Relaxed structures: Pm-3m ScAl3(100) on P42/mnm ZnF2(100)

5 cells of ScAl3(100) on 6 of ZnF2(100), with [02-1] along [010]; the film is strained by +3.0% and +2.7% in the plane and −1.7% along its normal. The learned potential PET-MAD placed the film on the substrate, for up to three pairs of terminations. DFT then relaxed up to 6 Å on each side of the interface, with the rest of the substrate held and the rest of the film rigid, and the same atoms of each slab alone.

The interface (45 Al, 96 F, 15 Sc and 48 Zn atoms), relaxed in r2SCAN+rVV10:
204
Lattice="0 9.3659 0 -9.3961 0 0 0 0 43.2" pbc="T T F"
F -6.267 1.724 6.607
F -3.135 1.724 6.607
F -0.003 1.724 6.607
F -6.267 6.408 6.607
F -3.135 6.408 6.607
F -0.003 6.408 6.607
Zn -7.832 2.306 7.58
Zn -4.7 2.306 7.58
Zn -1.568 2.306 7.58
Zn -7.832 6.989 7.58
Zn -4.7 6.989 7.58
Zn -1.568 6.989 7.58
F -6.265 3.37 8.456
F -3.133 3.37 8.456
F -0.001 3.37 8.456
F -6.265 8.053 8.456
F -3.133 8.053 8.456
F -0.001 8.053 8.456
F -7.829 0.973 9.07
F -4.697 0.973 9.07
F -1.565 0.973 9.07
F -7.829 5.656 9.07
F -4.697 5.656 9.07
F -1.565 5.656 9.07
Zn -9.395 0.006 9.955
Zn -6.263 0.006 9.955
Zn -3.131 0.006 9.955
Zn -9.395 4.689 9.955
Zn -6.263 4.689 9.955
Zn -3.131 4.689 9.955
F -7.829 3.748 10.858
F -4.696 3.748 10.858
F -1.564 3.748 10.858
F -7.829 8.43 10.858
F -4.696 8.43 10.858
F -1.564 8.43 10.858
F -6.264 1.41 11.393
F -3.132 1.41 11.393
F 0 1.41 11.393
F -6.264 6.093 11.393
F -3.132 6.093 11.393
F 0 6.093 11.393
Zn -7.83 2.341 12.3
Zn -4.698 2.341 12.3
Zn -1.566 2.341 12.3
Zn -7.83 7.024 12.3
Zn -4.698 7.024 12.3
Zn -1.566 7.024 12.3
F -6.264 3.265 13.223
F -3.132 3.265 13.223
F 0 3.265 13.223
F -6.264 7.948 13.223
F -3.132 7.948 13.223
F 0 7.948 13.223
F -7.83 0.923 13.718
F -4.698 0.923 13.718
F -1.566 0.923 13.718
F -7.83 5.606 13.718
F -4.698 5.606 13.718
F -1.566 5.606 13.718
Zn -6.264 0 14.641
Zn -3.132 0 14.641
Zn 0 0 14.641
Zn -6.264 4.683 14.641
Zn -3.132 4.683 14.641
Zn 0 4.683 14.641
F -7.83 3.76 15.565
F -4.698 3.76 15.565
F -1.566 3.76 15.565
F -7.83 8.443 15.565
F -4.698 8.443 15.565
F -1.566 8.443 15.565
F -6.264 1.418 16.059
F -3.132 1.418 16.059
F 0 1.418 16.059
F -6.264 6.101 16.059
F -3.132 6.101 16.059
F 0 6.101 16.059
Zn -7.83 2.341 16.983
Zn -4.698 2.341 16.983
Zn -1.566 2.341 16.983
Zn -7.83 7.024 16.983
Zn -4.698 7.024 16.983
Zn -1.566 7.024 16.983
F -6.264 3.265 17.906
F -3.132 3.265 17.906
F 0 3.265 17.906
F -6.264 7.948 17.906
F -3.132 7.948 17.906
F 0 7.948 17.906
F -7.83 0.923 18.401
F -4.698 0.923 18.401
F -1.566 0.923 18.401
F -7.83 5.606 18.401
F -4.698 5.606 18.401
F -1.566 5.606 18.401
Zn -6.264 0 19.324
Zn -3.132 0 19.324
Zn 0 0 19.324
Zn -6.264 4.683 19.324
Zn -3.132 4.683 19.324
Zn 0 4.683 19.324
F -7.831 3.77 20.239
F -1.579 3.761 20.247
F -4.691 3.768 20.264
F -7.837 8.472 20.273
F -4.707 8.456 20.255
F -1.55 8.461 20.253
F -0.019 1.448 20.695
F -6.279 1.461 20.698
F -3.109 6.144 20.675
F -6.263 6.167 20.669
F -3.17 1.389 20.78
F -9.363 6.101 20.782
Zn -1.587 2.306 21.646
Zn -4.717 6.981 21.642
Zn -1.541 7.035 21.639
Zn -7.825 2.342 21.659
Zn -4.738 2.345 21.703
Zn -7.793 7.087 21.694
F -0.037 3.285 22.491
F -3.131 7.919 22.488
F -6.255 3.304 22.589
F -3.139 3.151 22.687
F -9.38 7.855 22.737
F -6.257 7.87 22.7
F -7.62 5.454 22.891
F -4.918 0.767 22.995
F -1.551 0.796 23.028
F -7.956 0.875 22.999
F -4.552 5.503 22.99
F -1.621 5.508 22.971
Zn -9.326 4.914 23.626
Zn -3.209 0.021 23.73
Zn -3.115 4.631 24.14
Zn -6.107 4.715 24.118
Zn -9.385 0.001 24.233
Zn -6.476 0.045 24.161
F -6.276 2.314 24.944
F -1.869 7.426 24.912
F -4.391 8.211 24.915
F -3.474 1.509 24.996
F -8.896 3.555 24.998
F -8.746 6.296 25.001
Al -5.528 5.235 26.513
Al -7.365 9.049 26.504
Al -0.688 0.608 26.595
Al -2.664 4.369 26.558
Al -1.754 7.203 26.612
Al -3.499 1.595 26.727
Al -6.382 2.453 26.652
Al -9.293 3.353 26.69
Al -8.288 6.245 26.679
Al -4.594 8.095 26.658
Al -3.617 6.202 28.44
Al -5.484 0.59 28.496
Al -1.706 2.483 28.549
Al -7.352 4.346 28.486
Al -9.23 8.129 28.475
Sc -8.269 1.545 28.643
Sc -4.537 3.413 28.632
Sc -0.792 5.297 28.608
Sc -6.425 7.151 28.599
Sc -2.651 9.035 28.619
Al -0.774 0.602 30.59
Al -3.605 1.535 30.588
Al -6.412 2.481 30.59
Al -9.224 3.425 30.586
Al -2.655 4.358 30.584
Al -5.48 5.292 30.579
Al -8.292 6.225 30.575
Al -1.718 7.163 30.573
Al -4.543 8.095 30.575
Al -7.35 9.027 30.584
Al -5.476 0.606 32.594
Sc -8.294 1.542 32.59
Al -1.717 2.479 32.594
Sc -4.535 3.416 32.59
Al -7.355 4.352 32.594
Sc -0.777 5.289 32.59
Al -3.596 6.225 32.594
Sc -6.415 7.162 32.59
Al -9.234 8.098 32.594
Sc -2.656 9.035 32.59
Al -0.777 0.611 34.635
Al -3.595 1.546 34.636
Al -6.415 2.485 34.635
Al -9.233 3.419 34.636
Al -2.656 4.358 34.635
Al -5.474 5.292 34.636
Al -8.294 6.231 34.635
Al -1.716 7.165 34.636
Al -4.535 8.104 34.635
Al -7.354 9.039 34.636
Al -5.474 0.609 36.597
Sc -8.295 1.545 36.612
Al -1.716 2.482 36.597
Sc -4.537 3.418 36.612
Al -7.353 4.356 36.597
Sc -0.778 5.292 36.612
Al -3.595 6.229 36.597
Sc -6.416 7.165 36.612
Al -9.232 8.102 36.597
Sc -2.658 9.038 36.612

The strained slab of Pm-3m ScAl3(100) alone (45 Al and 15 Sc atoms), relaxed in r2SCAN+rVV10:
60
Lattice="0 9.3659 0 -9.3961 0 0 0 0 24" pbc="T T F"
Al -0.782 0.619 6.915
Al -3.6 1.554 6.914
Al -6.419 2.492 6.915
Al -9.237 3.427 6.914
Al -2.661 4.365 6.915
Al -5.479 5.3 6.914
Al -8.299 6.238 6.915
Al -1.72 7.173 6.914
Al -4.54 8.111 6.915
Al -7.358 9.047 6.914
Al -5.479 0.617 8.936
Al -1.721 2.49 8.936
Al -7.358 4.364 8.936
Al -3.6 6.237 8.936
Al -9.238 8.11 8.936
Sc -8.298 1.554 8.997
Sc -4.54 3.427 8.997
Sc -0.781 5.3 8.997
Sc -6.419 7.173 8.997
Sc -2.66 9.047 8.997
Al -0.78 0.617 10.988
Al -3.6 1.554 10.988
Al -6.418 2.49 10.988
Al -9.237 3.427 10.988
Al -2.66 4.363 10.988
Al -5.479 5.3 10.988
Al -8.297 6.236 10.988
Al -1.72 7.173 10.988
Al -4.539 8.109 10.988
Al -7.358 9.046 10.988
Al -5.479 0.617 13.015
Sc -8.297 1.553 13.01
Al -1.72 2.49 13.015
Sc -4.539 3.426 13.01
Al -7.358 4.363 13.015
Sc -0.78 5.3 13.01
Al -3.6 6.236 13.015
Sc -6.418 7.173 13.01
Al -9.237 8.109 13.015
Sc -2.659 9.046 13.01
Al -0.78 0.622 15.055
Al -3.598 1.557 15.056
Al -6.418 2.495 15.055
Al -9.236 3.43 15.056
Al -2.66 4.369 15.055
Al -5.478 5.303 15.056
Al -8.297 6.242 15.055
Al -1.719 7.176 15.056
Al -4.539 8.115 15.055
Al -7.357 9.049 15.056
Al -5.477 0.62 17.017
Sc -8.298 1.556 17.032
Al -1.719 2.493 17.017
Sc -4.54 3.429 17.032
Al -7.356 4.366 17.017
Sc -0.782 5.303 17.032
Al -3.598 6.24 17.017
Sc -6.419 7.176 17.032
Al -9.236 8.113 17.017
Sc -2.661 9.049 17.032

The interface (45 Al, 96 F, 15 Sc and 48 Zn atoms), relaxed in r2SCAN+rVV10:
204
Lattice="0 9.3659 0 -9.3961 0 0 0 0 43.2" pbc="T T F"
F -6.267 1.724 6.671
F -3.135 1.724 6.671
F -0.003 1.724 6.671
F -6.267 6.408 6.671
F -3.135 6.408 6.671
F -0.003 6.408 6.671
Zn -7.832 2.306 7.645
Zn -4.7 2.306 7.645
Zn -1.568 2.306 7.645
Zn -7.832 6.989 7.645
Zn -4.7 6.989 7.645
Zn -1.568 6.989 7.645
F -6.265 3.37 8.521
F -3.133 3.37 8.521
F -0.001 3.37 8.521
F -6.265 8.053 8.521
F -3.133 8.053 8.521
F -0.001 8.053 8.521
F -7.829 0.973 9.135
F -4.697 0.973 9.135
F -1.565 0.973 9.135
F -7.829 5.656 9.135
F -4.697 5.656 9.135
F -1.565 5.656 9.135
Zn -9.395 0.006 10.02
Zn -6.263 0.006 10.02
Zn -3.131 0.006 10.02
Zn -9.395 4.689 10.02
Zn -6.263 4.689 10.02
Zn -3.131 4.689 10.02
F -7.829 3.748 10.923
F -4.696 3.748 10.923
F -1.564 3.748 10.923
F -7.829 8.43 10.923
F -4.696 8.43 10.923
F -1.564 8.43 10.923
F -6.264 1.41 11.458
F -3.132 1.41 11.458
F 0 1.41 11.458
F -6.264 6.093 11.458
F -3.132 6.093 11.458
F 0 6.093 11.458
Zn -7.83 2.341 12.364
Zn -4.698 2.341 12.364
Zn -1.566 2.341 12.364
Zn -7.83 7.024 12.364
Zn -4.698 7.024 12.364
Zn -1.566 7.024 12.364
F -6.264 3.265 13.288
F -3.132 3.265 13.288
F 0 3.265 13.288
F -6.264 7.948 13.288
F -3.132 7.948 13.288
F 0 7.948 13.288
F -7.83 0.923 13.782
F -4.698 0.923 13.782
F -1.566 0.923 13.782
F -7.83 5.606 13.782
F -4.698 5.606 13.782
F -1.566 5.606 13.782
Zn -6.264 0 14.706
Zn -3.132 0 14.706
Zn 0 0 14.706
Zn -6.264 4.683 14.706
Zn -3.132 4.683 14.706
Zn 0 4.683 14.706
F -7.83 3.76 15.629
F -4.698 3.76 15.629
F -1.566 3.76 15.629
F -7.83 8.443 15.629
F -4.698 8.443 15.629
F -1.566 8.443 15.629
F -6.264 1.418 16.124
F -3.132 1.418 16.124
F 0 1.418 16.124
F -6.264 6.101 16.124
F -3.132 6.101 16.124
F 0 6.101 16.124
Zn -7.83 2.341 17.047
Zn -4.698 2.341 17.047
Zn -1.566 2.341 17.047
Zn -7.83 7.024 17.047
Zn -4.698 7.024 17.047
Zn -1.566 7.024 17.047
F -6.264 3.265 17.971
F -3.132 3.265 17.971
F 0 3.265 17.971
F -6.264 7.948 17.971
F -3.132 7.948 17.971
F 0 7.948 17.971
F -7.83 0.923 18.465
F -4.698 0.923 18.465
F -1.566 0.923 18.465
F -7.83 5.606 18.465
F -4.698 5.606 18.465
F -1.566 5.606 18.465
Zn -6.264 0 19.389
Zn -3.132 0 19.389
Zn 0 0 19.389
Zn -6.264 4.683 19.389
Zn -3.132 4.683 19.389
Zn 0 4.683 19.389
F -7.826 8.461 20.305
F -4.683 8.474 20.341
F -1.577 8.464 20.279
F -7.82 3.817 20.37
F -4.691 3.779 20.37
F -1.58 3.781 20.356
F -3.148 1.437 20.741
F -9.356 1.473 20.725
F -6.287 1.484 20.736
F -9.391 6.188 20.705
F -6.222 6.221 20.712
F -3.122 5.97 21.019
Zn -4.741 2.232 21.725
Zn -1.535 2.232 21.682
Zn -7.805 6.971 21.707
Zn -1.461 7.19 21.741
Zn -7.823 2.381 21.776
Zn -4.788 7.231 21.869
F -3.14 3.085 22.66
F -0.049 3.198 22.697
F -9.293 7.935 22.678
F -3.071 7.903 22.68
F -6.386 7.974 22.74
F -6.221 3.123 22.84
Zn -3.118 4.992 22.912
F -4.956 5.498 22.916
F -4.707 0.706 23.045
F -7.799 0.834 22.995
F -1.551 0.758 22.991
F -7.756 5.415 23.009
F -1.304 5.604 22.962
Zn -9.329 0.063 24.106
Zn -9.325 4.673 24.119
Zn -6.273 0.07 24.239
Zn -3.143 0.083 24.242
Zn -6.288 4.667 24.235
F -4.636 7.453 24.621
F -3.01 4.748 24.831
F -8.199 2.383 25.116
F -8.014 7.172 25.163
F -1.738 7.321 25.374
F -1.388 2.404 25.477
Al -9.385 3.165 26.252
Al -7.976 8.672 26.271
Sc -1.354 0.137 26.496
Sc -6.727 1.923 26.49
Sc -3.095 3.744 26.515
Sc -5.059 7.701 26.476
Al -4.052 1.004 26.604
Sc -8.679 5.847 26.576
Al -5.949 4.792 26.725
Al -2.158 6.631 26.915
Al -8.768 1.127 28.432
Al -5.95 0.114 28.54
Al -7.801 3.845 28.491
Al -1.164 4.676 28.474
Al -4.098 5.718 28.509
Al -6.866 6.732 28.531
Al -0.221 7.696 28.519
Al -2.185 1.963 28.573
Al -4.993 2.946 28.561
Al -3.142 8.569 28.556
Sc -6.876 1.993 30.534
Sc -3.094 3.887 30.527
Al -5.935 4.8 30.527
Sc -8.747 5.739 30.518
Al -2.162 6.684 30.488
Sc -4.997 7.616 30.55
Sc -1.212 0.128 30.552
Al -4.042 1.062 30.551
Al -0.275 2.919 30.558
Al -7.803 8.572 30.558
Al -5.924 0.124 32.561
Al -8.742 1.066 32.561
Al -2.166 1.997 32.561
Al -4.984 2.939 32.561
Al -7.804 3.87 32.561
Al -1.225 4.812 32.561
Al -4.045 5.743 32.561
Al -6.863 6.685 32.561
Al -0.287 7.617 32.561
Al -3.104 8.558 32.561
Sc -1.227 0.124 34.552
Al -4.045 1.062 34.618
Sc -6.864 1.998 34.552
Al -0.287 2.935 34.618
Sc -3.106 3.871 34.552
Al -5.925 4.809 34.618
Sc -8.744 5.744 34.552
Al -2.166 6.682 34.618
Sc -4.985 7.617 34.552
Al -7.804 8.555 34.618
Al -5.921 0.126 36.598
Al -8.743 1.067 36.596
Al -2.163 1.999 36.598
Al -4.985 2.94 36.596
Al -7.801 3.872 36.598
Al -1.226 4.813 36.596
Al -4.042 5.746 36.598
Al -6.864 6.686 36.596
Al -0.284 7.619 36.598
Al -3.105 8.559 36.596

The strained slab of Pm-3m ScAl3(100) alone (45 Al and 15 Sc atoms), relaxed in r2SCAN+rVV10:
60
Lattice="0 9.3659 0 -9.3961 0 0 0 0 24" pbc="T T F"
Sc -1.221 0.17 6.918
Sc -6.859 2.044 6.918
Sc -3.1 3.917 6.918
Sc -8.738 5.79 6.918
Sc -4.979 7.663 6.918
Al -4.04 1.107 7.016
Al -0.281 2.98 7.016
Al -5.919 4.853 7.016
Al -2.16 6.726 7.016
Al -7.798 8.599 7.016
Al -5.92 0.17 8.923
Al -8.738 1.106 8.923
Al -2.161 2.043 8.923
Al -4.979 2.979 8.923
Al -7.799 3.916 8.923
Al -1.221 4.853 8.923
Al -4.04 5.789 8.923
Al -6.858 6.726 8.923
Al -0.282 7.662 8.923
Al -3.1 8.599 8.923
Sc -1.221 0.17 10.961
Al -4.04 1.106 10.973
Sc -6.858 2.043 10.961
Al -0.282 2.979 10.973
Sc -3.1 3.916 10.961
Al -5.919 4.852 10.973
Sc -8.738 5.789 10.961
Al -2.161 6.726 10.973
Sc -4.979 7.662 10.961
Al -7.798 8.599 10.973
Al -5.92 0.167 12.994
Al -8.738 1.108 12.994
Al -2.162 2.04 12.994
Al -4.979 2.982 12.994
Al -7.799 3.913 12.994
Al -1.221 4.855 12.994
Al -4.041 5.786 12.994
Al -6.858 6.728 12.994
Al -0.282 7.659 12.994
Al -3.1 8.601 12.994
Sc -1.222 0.167 14.985
Sc -6.86 2.041 14.985
Sc -3.102 3.914 14.985
Sc -8.739 5.787 14.985
Sc -4.981 7.66 14.985
Al -4.041 1.105 15.051
Al -0.283 2.978 15.051
Al -5.92 4.851 15.051
Al -2.162 6.724 15.051
Al -7.799 8.598 15.051
Al -5.917 0.169 17.031
Al -8.739 1.109 17.029
Al -2.159 2.042 17.031
Al -4.98 2.982 17.029
Al -7.796 3.915 17.031
Al -1.222 4.856 17.029
Al -4.038 5.788 17.031
Al -6.859 6.729 17.029
Al -0.28 7.662 17.031
Al -3.101 8.602 17.029
